Relaxed structures from a DFT study of these cases:
- interstitial H in Mo3Si (Pm-3n)
- a neutral Mo vacancy in Mo3Si (Pm-3n)
- H trapped at a vacancy of Mo in Mo3Si (Pm-3n)
- a neutral Si vacancy in Mo3Si (Pm-3n)
- H trapped at a vacancy of Si in Mo3Si (Pm-3n)
- H migration by the interstitial mechanism in Mo3Si (Pm-3n)

They can include metastable forms, forms that only their symmetry keeps from distorting, and reference structures, such as a clean host or a free molecule. Many lattices were held, and may come from another functional. Learned potentials proposed many of the starting structures, and made any amorphous part.

A supercell (1 H, 96 Mo and 32 Si atoms), relaxed in r2SCAN:
129
Lattice="9.778 0 9.778 0 9.778 9.778 0 -9.778 9.778" pbc="T T T"
Mo 1.221 0.001 2.444
Mo 0 -2.443 3.665
Mo 2.444 -1.22 4.884
Si 4.889 0 4.889
Mo 2.444 1.224 4.89
Mo 1.221 -4.889 7.318
Si 2.444 -2.435 7.315
Mo 1.222 0.003 7.334
Mo 3.666 0.003 7.334
Mo 6.111 0 7.333
Si 2.444 2.445 7.336
Mo 1.221 4.889 7.336
Mo 4.891 -2.442 8.552
Mo 4.889 2.445 8.556
Mo 2.444 -6.152 9.717
Mo 2.444 -3.625 9.717
Mo 2.444 -1.202 9.774
Mo 7.333 -1.222 9.778
Si 4.891 0.002 9.778
Si 9.775 -0.001 9.778
Mo 2.444 1.232 9.779
Mo 7.332 1.223 9.778
Mo 2.444 3.669 9.778
Si 4.889 4.889 9.777
Mo 2.444 6.11 9.778
H 2.443 -4.888 11
Mo 4.889 -2.444 11
Mo -0.001 2.445 11
Mo 4.888 2.445 11
Mo -0.001 7.333 11
Si 2.444 -7.344 12.232
Mo 6.13 -4.889 12.226
Si 2.444 -2.433 12.232
Si 7.334 -2.442 12.222
Mo 1.221 0 12.222
Mo 3.667 0 12.222
Mo 6.11 0.001 12.222
Mo 8.555 0 12.222
Si 2.444 2.444 12.223
Si 7.332 2.442 12.222
Mo 1.223 4.889 12.221
Mo 3.664 4.889 12.221
Mo 6.101 4.889 12.221
Si 2.444 7.335 12.223
Mo 1.18 -4.888 12.283
Mo 3.707 -4.889 12.282
Mo 4.891 -7.336 13.448
Mo 4.891 -2.442 13.448
Mo 0 2.444 13.443
Mo 4.888 2.444 13.443
Mo 9.775 2.442 13.448
Mo 4.888 7.335 13.443
Mo 2.444 -6.112 14.681
Mo 7.335 -6.111 14.666
Si 4.897 -4.889 14.684
Mo 2.444 -3.666 14.681
Mo 7.335 -3.666 14.666
Mo 2.444 -1.224 14.668
Mo 7.333 -1.222 14.666
Si 4.889 0.001 14.668
Si 9.777 0 14.667
Mo 2.444 1.221 14.662
Mo 7.333 1.222 14.666
Mo 2.444 3.666 14.663
Mo 7.33 3.667 14.666
Si -0.001 4.889 14.663
Si 4.888 4.889 14.663
Si 9.768 4.889 14.684
Mo 2.444 6.112 14.663
Mo 7.33 6.112 14.666
Mo 4.89 -7.334 15.89
Mo 4.89 -2.444 15.891
Mo 9.776 -2.443 15.887
Mo 4.889 2.443 15.887
Mo 9.776 2.444 15.891
Mo 4.889 7.335 15.887
Si 7.332 -7.334 17.11
Mo 3.667 -4.889 17.114
Mo 6.112 -4.889 17.115
Mo 8.557 -4.889 17.11
Si 2.444 -2.444 17.114
Si 7.332 -2.444 17.11
Mo 1.222 -0.002 17.112
Mo 3.666 -0.002 17.112
Mo 6.111 0 17.111
Mo 8.555 0 17.111
Si 2.444 2.436 17.093
Si 7.333 2.444 17.11
Mo 3.667 4.889 17.096
Mo 6.109 4.889 17.11
Mo 8.553 4.889 17.115
Si 7.333 7.334 17.11
Mo 9.775 -7.336 18.33
Mo 4.889 -2.445 18.334
Mo 9.775 -2.442 18.33
Mo 4.891 2.442 18.33
Mo 9.776 2.445 18.334
Mo 9.776 7.333 18.334
Si 9.766 -4.889 19.544
Si 4.899 4.889 19.544
Mo 7.333 -6.112 19.556
Mo 7.333 -3.666 19.556
Mo 2.444 -1.232 19.556
Mo 7.332 -1.222 19.556
Si 4.891 -0.001 19.556
Si 9.775 0.001 19.556
Mo 2.444 1.203 19.552
Mo 7.333 1.223 19.556
Mo 7.332 3.666 19.556
Si 9.776 4.889 19.555
Mo 7.333 6.112 19.556
Mo 9.776 -7.334 20.778
Mo 4.888 -2.445 20.778
Mo 9.776 -2.444 20.778
Mo 4.889 2.444 20.778
Mo 8.535 -4.889 22.003
Si 7.332 -2.442 22
Mo 3.667 0.001 22
Mo 6.11 0 22
Mo 8.555 0.001 22
Si 7.334 2.443 22
Mo 8.565 4.889 21.999
Mo 9.775 -2.442 23.226
Mo 7.333 -1.222 24.444
Si 9.777 0.001 24.445
Mo 7.333 1.222 24.444
Mo 9.776 -2.444 25.669
Mo 9.776 2.443 25.665
Mo 8.555 0 26.889

A supercell (1 H, 96 Mo and 32 Si atoms), relaxed in r2SCAN:
129
Lattice="9.778 0 9.778 0 9.778 9.778 0 -9.778 9.778" pbc="T T T"
Mo 1.223 -0.026 2.4
H 1.009 1.01 3.879
Mo 2.452 -1.23 4.892
Mo 2.489 1.224 4.913
Mo 1.222 -4.891 7.333
Si 2.444 -2.446 7.335
Mo 1.219 -0.005 7.337
Mo 3.667 0 7.333
Mo 6.111 0 7.334
Si 2.445 2.448 7.338
Mo 1.222 4.889 7.333
Mo 0.001 -7.333 8.553
Mo 4.889 -2.444 8.554
Mo 4.889 2.445 8.555
Mo 0 7.332 8.555
Mo 2.446 -6.11 9.771
Si 0 -4.888 9.776
Si 4.89 -4.887 9.776
Mo 2.445 -3.665 9.776
Mo 2.444 -1.221 9.777
Mo 7.333 -1.222 9.777
Si 0.001 0.001 9.784
Si 4.889 0.001 9.777
Mo 2.444 1.223 9.777
Mo 7.333 1.223 9.777
Mo 2.444 3.667 9.778
Si 0 4.889 9.777
Si 4.888 4.889 9.777
Mo 2.445 6.111 9.776
Mo -0.001 -7.331 10.993
Mo -0.001 -2.442 11.001
Mo 4.889 -2.444 10.999
Mo 0.001 2.445 11.001
Mo 4.888 2.445 10.999
Mo 0 7.333 10.999
Si 2.472 -7.306 12.195
Mo 1.222 -4.879 12.217
Mo 3.669 -4.883 12.22
Mo 6.113 -4.888 12.221
Si 2.444 -2.44 12.22
Si 7.332 -2.447 12.222
Mo 1.222 0.001 12.222
Mo 3.666 0.001 12.221
Mo 6.109 -0.002 12.223
Mo 8.548 -0.004 12.216
Si 2.444 2.444 12.222
Si 7.327 2.445 12.218
Mo 1.222 4.889 12.222
Mo 3.667 4.889 12.221
Mo 6.111 4.89 12.221
Si 2.447 7.327 12.221
Mo 4.899 -7.329 13.443
Mo 9.772 -2.45 13.447
Mo 0 -2.443 13.444
Mo 4.887 -2.444 13.444
Mo 0 2.444 13.444
Mo 4.889 2.444 13.444
Mo 9.753 2.488 13.442
Mo 4.889 7.333 13.443
Mo 2.448 -6.105 14.666
Mo 7.335 -6.113 14.666
Si 0 -4.877 14.67
Si 4.89 -4.888 14.666
Mo 2.444 -3.664 14.664
Mo 7.332 -3.672 14.667
Mo 2.444 -1.222 14.666
Mo 7.313 -1.229 14.668
Si 9.706 -0.072 14.738
Si 0 0.001 14.666
Si 4.882 0.001 14.666
Mo 2.444 1.223 14.665
Mo 7.327 1.22 14.671
Mo 2.445 3.666 14.666
Mo 7.333 3.667 14.666
Si 0 4.882 14.665
Si 4.888 4.889 14.666
Mo 2.442 6.11 14.668
Mo 7.331 6.112 14.667
Mo 4.894 -7.33 15.89
Mo 9.775 -2.464 15.895
Mo -0.001 -2.443 15.889
Mo 4.886 -2.446 15.889
Mo 0 2.444 15.888
Mo 4.888 2.445 15.888
Mo 9.774 2.452 15.896
Mo 4.889 7.334 15.888
Si 7.334 -7.335 17.111
Mo 3.667 -4.889 17.111
Mo 6.112 -4.889 17.112
Mo 8.555 -4.892 17.112
Si 2.443 -2.445 17.109
Si 7.33 -2.447 17.113
Mo 1.221 0.001 17.109
Mo 3.665 0 17.109
Mo 6.106 0 17.112
Mo 8.549 -0.002 17.13
Si 2.445 2.445 17.107
Si 7.331 2.444 17.112
Mo 3.667 4.89 17.11
Mo 6.111 4.889 17.111
Mo 8.556 4.889 17.111
Si 7.333 7.333 17.111
Mo 4.889 -2.446 18.333
Mo 9.777 -2.446 18.338
Mo 4.89 2.446 18.331
Mo 9.776 2.443 18.335
Mo 2.449 1.223 19.546
Mo 7.333 -6.111 19.555
Mo 7.332 -3.666 19.555
Mo 2.447 -1.224 19.551
Mo 7.331 -1.222 19.558
Si 4.89 0 19.554
Mo 7.333 1.223 19.557
Mo 7.334 3.667 19.554
Mo 7.333 6.112 19.555
Mo 4.889 -2.445 20.777
Mo 4.895 2.446 20.775
Mo 8.554 -4.884 21.996
Si 7.333 -2.443 22.001
Mo 3.673 0 21.997
Mo 6.113 0.002 21.999
Mo 8.556 0 22
Si 7.338 2.445 22
Mo 8.556 4.889 22
Mo 7.335 -1.223 24.445
Si 4.902 -0.004 24.445
Mo 7.335 1.222 24.444
Mo 8.555 -0.001 26.887
Si 9.773 0 29.321

A supercell (1 H, 96 Mo and 32 Si atoms), relaxed in r2SCAN:
129
Lattice="9.778 0 9.778 0 9.778 9.778 0 -9.778 9.778" pbc="T T T"
Mo 1.221 -0.001 2.451
Mo 0 -2.441 3.666
Si 0 -4.886 4.886
Mo 2.445 -1.223 4.891
Si 0 0.002 4.893
Si 4.891 0 4.891
Mo 2.449 1.217 4.921
Si 0 4.887 4.893
Mo -0.001 -2.442 6.111
Mo 0.002 2.445 6.114
Mo 1.222 -4.883 7.325
Si 2.445 -2.442 7.332
Mo 1.222 -0.002 7.339
Mo 3.668 -0.001 7.339
Mo 6.111 0 7.334
Si 2.444 2.445 7.349
Mo 1.222 4.891 7.339
Mo 0.001 -2.444 8.555
Mo 4.89 -2.443 8.556
Mo 4.887 2.445 8.56
Mo 0.001 7.334 8.555
Mo 2.465 -6.075 9.723
Mo 2.446 -3.65 9.775
Mo 2.443 -1.214 9.781
Mo 7.334 -1.222 9.777
Si 4.888 -0.002 9.781
Mo 2.444 1.223 9.781
Mo 7.327 1.221 9.778
Mo 2.444 3.666 9.781
Si 4.888 4.89 9.781
Mo 2.444 6.104 9.781
H 1.694 -7.334 10.774
Mo 0 -2.445 11
Mo 4.888 -2.447 11
Mo 0 2.445 10.999
Mo 4.888 2.445 11.001
Mo 0 7.335 11
Mo 1.22 -4.887 12.229
Mo 3.663 -4.895 12.223
Mo 6.111 -4.89 12.223
Si 2.444 -2.445 12.224
Si 7.333 -2.446 12.223
Mo 1.222 0 12.223
Mo 3.664 -0.001 12.224
Mo 6.109 -0.003 12.223
Mo 8.551 -0.001 12.224
Si 2.443 2.445 12.225
Si 7.309 2.444 12.236
Mo 1.222 4.89 12.223
Mo 3.664 4.89 12.224
Mo 6.109 4.892 12.223
Si 2.444 7.334 12.224
Si 2.509 -7.333 12.359
Mo 0 -2.448 13.444
Mo 4.889 -2.447 13.444
Mo 4.884 2.445 13.446
Mo 9.776 2.445 13.448
Mo 4.889 7.336 13.444
Mo 4.913 -7.333 13.455
Mo 2.449 -6.106 14.699
Mo 7.337 -6.111 14.669
Si 4.891 -4.889 14.669
Mo 2.445 -3.665 14.669
Mo 7.334 -3.667 14.668
Mo 2.445 -1.223 14.664
Mo 7.334 -1.222 14.668
Si 0 -0.003 14.664
Si 4.89 -0.001 14.664
Mo 2.444 1.221 14.667
Mo 7.334 1.222 14.669
Mo 2.444 3.668 14.667
Mo 7.334 3.667 14.669
Si 4.89 4.89 14.664
Mo 2.445 6.112 14.664
Mo 7.334 6.112 14.668
Mo 4.891 -7.333 15.897
Mo -0.001 -2.446 15.889
Mo 4.889 -2.447 15.889
Mo -0.001 2.445 15.881
Mo 4.889 2.445 15.888
Mo 4.889 7.336 15.889
Si 7.333 -7.334 17.114
Mo 3.668 -4.888 17.117
Mo 6.111 -4.889 17.112
Mo 8.557 -4.886 17.11
Si 2.445 -2.446 17.109
Si 7.334 -2.444 17.111
Mo 1.222 -0.006 17.103
Mo 3.67 -0.004 17.104
Mo 6.112 -0.002 17.11
Mo 8.557 -0.001 17.112
Si 2.447 2.445 17.096
Si 7.336 2.445 17.11
Mo 3.67 4.893 17.104
Mo 6.112 4.892 17.11
Mo 8.557 4.89 17.112
Si 7.334 7.333 17.111
Mo 9.771 -7.333 18.314
Mo 4.89 -2.446 18.334
Mo 4.898 2.445 18.33
Mo 9.777 2.445 18.335
Mo 2.466 1.186 19.501
Mo 7.327 -6.109 19.556
Si 9.776 -4.888 19.552
Mo 7.334 -3.667 19.555
Mo 2.446 -1.239 19.553
Mo 7.333 -1.222 19.555
Si 4.895 -0.001 19.554
Si 9.776 0 19.558
Mo 7.333 1.222 19.555
Mo 7.333 3.667 19.555
Si 4.894 4.89 19.554
Si 9.776 4.889 19.558
Mo 7.333 6.111 19.555
Si 9.776 9.778 19.553
Mo 9.701 -7.333 20.783
Mo 4.888 -2.442 20.778
Mo 4.892 2.444 20.778
Mo 8.551 -4.888 22.002
Si 7.333 -2.443 22.001
Mo 3.663 0.006 22.001
Mo 6.111 0.001 22.001
Mo 8.555 -0.001 22
Si 7.337 2.445 21.997
Mo 8.555 4.89 22
Mo 9.776 2.445 23.219
Mo 7.334 -1.222 24.446
Mo 7.337 1.222 24.447
Mo 8.557 -0.002 26.888

A supercell (1 H, 95 Mo and 32 Si atoms), relaxed in r2SCAN:
128
Lattice="9.778 0 9.778 0 9.778 9.778 0 -9.778 9.778" pbc="T T T"
Si 0.048 0 0.049
H 2.015 0.001 3.559
Mo 2.441 -1.245 4.894
Si 0.014 0 4.873
Si 4.871 0 4.873
Mo 2.441 1.245 4.893
Mo -0.001 -2.451 6.119
Mo -0.001 2.451 6.12
Mo 1.224 -4.891 7.333
Si 2.443 -2.45 7.335
Mo 1.23 0 7.336
Mo 3.67 0 7.345
Mo 6.118 0 7.331
Si 2.443 2.45 7.336
Mo 1.224 4.891 7.333
Mo 0.005 -7.334 8.553
Mo 0.001 -2.44 8.56
Mo 4.891 -2.441 8.556
Mo 0 2.44 8.56
Mo 4.891 2.441 8.556
Mo 0.005 7.334 8.553
Mo 2.443 -6.102 9.774
Si 0.002 -4.888 9.779
Si 4.89 -4.887 9.777
Mo 2.447 -3.665 9.78
Mo 2.452 -1.219 9.778
Mo 7.36 -1.224 9.774
Si 0 0 9.786
Si 4.917 0 9.795
Mo 2.452 1.219 9.778
Mo 7.36 1.224 9.774
Mo 2.447 3.666 9.78
Si 0.002 4.888 9.779
Si 4.89 4.887 9.777
Mo 2.443 6.102 9.774
Mo 4.901 -2.438 11.001
Mo 4.901 2.438 11.001
Si 2.405 -7.357 12.207
Mo 1.218 -4.878 12.222
Mo 3.665 -4.891 12.222
Mo 6.109 -4.884 12.222
Si 2.448 -2.435 12.221
Si 7.35 -2.426 12.223
Mo 1.226 0 12.222
Mo 3.7 0 12.221
Mo 6.231 0 12.223
Mo 8.741 0 12.23
Si 2.448 2.435 12.221
Si 7.35 2.426 12.223
Mo 1.218 4.879 12.222
Mo 3.664 4.891 12.222
Mo 6.109 4.884 12.222
Si 2.405 7.357 12.207
Mo 4.864 -7.331 13.445
Mo 9.764 -2.46 13.448
Mo 4.9 -2.438 13.443
Mo 4.9 2.438 13.443
Mo 9.764 2.46 13.448
Mo 4.865 7.331 13.445
Si 4.913 0 14.648
Mo 2.438 -6.088 14.67
Mo 7.332 -6.111 14.664
Si 4.889 -4.887 14.665
Mo 2.446 -3.656 14.665
Mo 7.334 -3.672 14.669
Mo 2.451 -1.218 14.663
Mo 7.35 -1.225 14.674
Mo 2.451 1.218 14.663
Mo 7.35 1.226 14.674
Mo 2.446 3.656 14.665
Mo 7.334 3.672 14.669
Si 4.889 4.887 14.665
Mo 2.438 6.088 14.67
Mo 7.332 6.111 14.664
Mo 4.884 -7.332 15.89
Mo 4.889 -2.439 15.888
Mo 4.889 2.44 15.888
Mo 4.884 7.332 15.89
Si 7.335 -7.334 17.111
Mo 3.667 -4.887 17.111
Mo 6.113 -4.89 17.111
Mo 8.554 -4.891 17.113
Si 2.442 -2.442 17.112
Si 7.334 -2.447 17.115
Mo 1.228 0 17.111
Mo 3.67 0 17.097
Mo 6.118 0 17.11
Mo 8.555 0 17.114
Si 2.442 2.442 17.112
Si 7.334 2.447 17.115
Mo 3.667 4.887 17.111
Mo 6.113 4.89 17.111
Mo 8.554 4.891 17.113
Si 7.335 7.334 17.111
Mo 4.891 -2.445 18.332
Mo 4.89 2.445 18.332
Mo 2.454 -1.22 19.548
Mo 2.455 1.221 19.548
Mo 7.335 -6.108 19.556
Mo 7.335 -3.669 19.56
Mo 7.326 -1.221 19.561
Si 4.884 0 19.562
Mo 7.326 1.221 19.561
Mo 7.335 3.67 19.56
Mo 7.335 6.109 19.556
Mo 9.774 -7.326 20.786
Mo 4.87 -2.45 20.774
Mo 9.775 -2.439 20.78
Mo 4.87 2.45 20.774
Mo 9.775 2.439 20.78
Mo 9.774 7.326 20.786
Mo 8.551 -4.872 22
Si 7.31 -2.427 22.002
Mo 3.506 0 21.963
Mo 6.011 0 21.999
Mo 8.527 0 22
Si 7.31 2.427 22.002
Mo 8.551 4.872 22
Mo 9.773 -2.437 23.221
Mo 9.773 2.437 23.221
Si 9.777 -4.88 24.444
Mo 7.319 -1.22 24.441
Si 9.774 0 24.439
Mo 7.319 1.22 24.441
Si 9.777 4.88 24.444
Mo 9.777 -2.438 25.665
Mo 9.777 2.439 25.665
Mo 8.557 0 26.895

A supercell (1 H, 96 Mo and 31 Si atoms), relaxed in r2SCAN:
128
Lattice="9.778 0 9.778 0 9.778 9.778 0 -9.778 9.778" pbc="T T T"
Mo 1.209 -0.003 2.425
Mo 0 -2.444 3.659
Mo 0.002 2.442 3.655
Mo 2.444 -1.22 4.89
Si 0 0.001 4.876
Si 4.888 0 4.889
Mo 2.445 1.224 4.891
Mo -0.001 2.445 6.106
Mo 1.224 -4.888 7.333
Si 2.445 -2.443 7.334
Mo 1.224 0 7.333
Mo 3.67 0.001 7.337
Mo 6.122 0 7.332
Si 2.443 2.445 7.335
Mo 1.224 4.891 7.333
Mo 4.889 -2.443 8.557
Mo 4.887 2.445 8.556
Mo 2.442 -6.115 9.778
Si 4.889 -4.888 9.778
Mo 2.441 -3.672 9.778
Mo 2.444 -1.222 9.778
Mo 7.349 -1.209 9.775
Si 4.908 0.003 9.777
Mo 2.444 1.222 9.779
Mo 7.358 1.21 9.777
Mo 2.442 3.672 9.778
Si 4.888 4.89 9.778
Mo 2.441 6.117 9.78
H 0.649 9.12 10.435
Mo 4.889 -2.444 11
Mo 4.886 2.444 11
Mo 0.001 7.35 10.987
Si 2.44 -7.341 12.223
Mo 1.224 -4.89 12.222
Mo 3.663 -4.889 12.222
Mo 6.11 -4.89 12.222
Si 2.443 -2.444 12.222
Si 7.339 -2.443 12.22
Mo 1.223 0 12.225
Mo 3.667 0 12.22
Mo 6.116 0 12.223
Mo 8.551 0.007 12.206
Si 2.442 2.444 12.224
Si 7.332 2.443 12.222
Mo 1.222 4.888 12.224
Mo 3.664 4.887 12.223
Mo 6.111 4.889 12.222
Si 2.452 7.326 12.231
Mo 4.888 -7.334 13.445
Mo 4.887 -2.444 13.444
Mo 4.887 2.443 13.445
Mo 4.89 7.333 13.446
Mo 2.442 -6.108 14.667
Mo 7.332 -6.109 14.668
Si 4.887 -4.889 14.668
Si 9.777 -4.889 14.667
Mo 2.442 -3.667 14.667
Mo 7.333 -3.668 14.667
Mo 2.443 -1.221 14.669
Mo 7.332 -1.222 14.665
Si 4.887 0 14.669
Mo 2.443 1.221 14.669
Mo 7.334 1.221 14.666
Mo 2.442 3.668 14.667
Mo 7.334 3.668 14.667
Si 4.889 4.888 14.668
Si 9.776 4.888 14.666
Mo 2.443 6.109 14.669
Mo 7.334 6.11 14.667
Mo 4.888 -7.333 15.889
Mo -0.001 -2.445 15.895
Mo 4.888 -2.443 15.887
Mo 9.777 -2.443 15.886
Mo 4.888 2.444 15.89
Mo 4.887 7.334 15.889
Si 7.333 -7.336 17.113
Mo 3.663 -4.889 17.113
Mo 6.111 -4.889 17.111
Mo 8.552 -4.889 17.111
Si 2.443 -2.441 17.119
Si 7.333 -2.444 17.11
Mo 1.211 0.004 17.129
Mo 3.654 -0.004 17.114
Mo 6.106 0 17.112
Mo 8.552 0.001 17.11
Si 2.442 2.444 17.112
Si 7.332 2.444 17.112
Mo 3.664 4.89 17.113
Mo 6.112 4.889 17.113
Mo 8.553 4.891 17.114
Si 7.332 7.335 17.112
Mo 9.776 -7.356 18.344
Mo 4.891 -2.445 18.332
Mo 9.777 -2.445 18.334
Mo 4.886 2.443 18.335
Mo 9.775 2.445 18.333
Mo 9.769 7.348 18.332
Mo 2.425 1.223 19.549
Mo 7.332 -6.121 19.556
Si 9.776 -4.906 19.554
Mo 7.335 -3.674 19.555
Mo 2.423 -1.208 19.559
Mo 7.334 -1.223 19.556
Si 4.874 -0.003 19.556
Si 9.777 0.001 19.556
Mo 7.33 1.223 19.555
Mo 7.332 3.673 19.556
Si 9.776 4.899 19.559
Mo 7.335 6.121 19.56
Mo 9.773 -7.348 20.767
Mo 4.889 -2.445 20.776
Mo 9.776 -2.445 20.779
Mo 4.886 2.445 20.779
Mo 9.776 2.443 20.78
Mo 8.553 -4.891 22
Si 7.332 -2.445 22
Mo 3.657 -0.001 22
Mo 6.107 0 21.998
Mo 8.553 -0.001 22.002
Si 7.332 2.443 22.001
Mo 8.549 4.886 22.002
Mo 9.776 -2.442 23.226
Mo 9.776 2.442 23.229
Mo 7.332 -1.222 24.445
Mo 7.331 1.222 24.446
Si 9.774 0.001 24.465
Mo 9.777 2.445 25.679
Mo 8.564 0.001 26.915

A supercell (1 H, 96 Mo and 31 Si atoms), relaxed in r2SCAN:
128
Lattice="9.778 0 9.778 0 9.778 9.778 0 -9.778 9.778" pbc="T T T"
Mo 1.21 0.005 2.429
Mo 0 -2.442 3.67
Mo -0.001 2.445 3.656
Mo 2.443 -1.221 4.889
Si 4.887 0.001 4.888
Mo 2.442 1.221 4.886
Mo 1.224 -4.888 7.335
Si 2.446 -2.443 7.335
Mo 1.224 0.001 7.333
Mo 3.671 0.001 7.337
Mo 6.121 0 7.332
Si 2.443 2.444 7.332
Mo 1.222 4.889 7.331
Mo 0 -7.359 8.567
Mo -0.001 -2.445 8.558
Mo 4.892 -2.443 8.557
Mo 4.887 2.446 8.556
Mo 2.444 -6.115 9.778
Si 4.89 -4.887 9.778
Mo 2.442 -3.672 9.778
Mo 2.445 -1.222 9.778
Mo 7.346 -1.208 9.778
Si 0 0.004 9.778
Si 4.909 0.004 9.778
Mo 2.447 1.222 9.778
Mo 7.361 1.21 9.778
Mo 2.442 3.671 9.778
Si 0 4.903 9.778
Si 4.888 4.892 9.778
Mo 2.444 6.116 9.778
H 0.502 8.802 9.78
Mo 0 -7.359 10.99
Mo 4.892 -2.443 10.999
Mo 4.886 2.446 11
Si 2.442 -7.335 12.221
Mo 1.224 -4.888 12.222
Mo 3.664 -4.888 12.222
Mo 6.112 -4.888 12.223
Si 2.446 -2.443 12.221
Si 7.341 -2.443 12.222
Mo 1.224 0.001 12.223
Mo 3.671 0.001 12.219
Mo 6.121 0 12.224
Mo 8.561 0.006 12.205
Si 2.443 2.444 12.224
Si 7.333 2.443 12.222
Mo 1.222 4.889 12.225
Mo 3.663 4.89 12.223
Mo 6.111 4.888 12.222
Si 2.442 7.334 12.222
Mo 4.888 -7.334 13.444
Mo 4.888 -2.443 13.444
Mo 4.887 2.445 13.445
Mo 4.888 7.335 13.446
Mo 2.442 -6.109 14.667
Mo 7.333 -6.109 14.668
Si 4.888 -4.889 14.667
Si 9.776 -4.889 14.669
Mo 2.443 -3.668 14.665
Mo 7.333 -3.667 14.669
Mo 2.443 -1.221 14.667
Mo 7.331 -1.222 14.668
Si 4.887 0.001 14.668
Si 9.775 0.003 14.652
Mo 2.442 1.221 14.67
Mo 7.332 1.222 14.667
Mo 2.442 3.669 14.667
Mo 7.333 3.669 14.667
Si 4.888 4.889 14.667
Si 9.776 4.889 14.665
Mo 2.443 6.11 14.669
Mo 7.333 6.111 14.665
Mo 4.887 -7.333 15.889
Mo 0 -2.442 15.886
Mo 4.888 -2.443 15.888
Mo 9.776 -2.442 15.891
Mo -0.001 2.445 15.9
Mo 4.888 2.445 15.89
Mo 9.777 2.444 15.884
Mo 4.888 7.335 15.89
Si 7.333 -7.335 17.113
Mo 3.663 -4.888 17.111
Mo 6.111 -4.889 17.112
Mo 8.552 -4.89 17.113
Si 2.442 -2.443 17.113
Si 7.331 -2.444 17.113
Mo 1.21 0.005 17.127
Mo 3.653 -0.002 17.112
Mo 6.106 0.001 17.114
Mo 8.553 0.001 17.112
Si 2.442 2.443 17.113
Si 7.332 2.443 17.111
Mo 3.664 4.89 17.113
Mo 6.112 4.891 17.111
Mo 8.552 4.887 17.111
Si 7.341 7.335 17.112
Mo 4.888 -2.443 18.334
Mo 4.888 2.445 18.334
Mo 9.777 2.447 18.333
Mo 9.774 7.347 18.327
Mo 7.333 -6.122 19.556
Si 9.777 -4.912 19.556
Mo 7.335 -3.674 19.556
Mo 2.427 -1.2 19.556
Mo 7.334 -1.223 19.556
Si 4.88 0 19.556
Mo 2.429 1.22 19.556
Mo 7.33 1.224 19.556
Mo 7.335 3.674 19.556
Mo 7.335 6.122 19.556
Mo 4.888 -2.443 20.779
Mo 9.777 -2.445 20.776
Mo 4.888 2.446 20.778
Mo 9.777 2.447 20.779
Mo 9.774 7.347 20.785
Mo 8.552 -4.89 21.999
Si 7.331 -2.444 21.999
Mo 3.653 -0.002 22
Mo 6.106 0.001 21.998
Mo 8.553 0.001 22
Si 7.332 2.442 22.001
Mo 8.552 4.887 22.001
Mo 9.776 -2.442 23.221
Mo 9.777 2.444 23.228
Mo 7.331 -1.222 24.444
Mo 7.332 1.222 24.445
Si 9.775 0.003 24.46
Mo 8.561 0.006 26.907
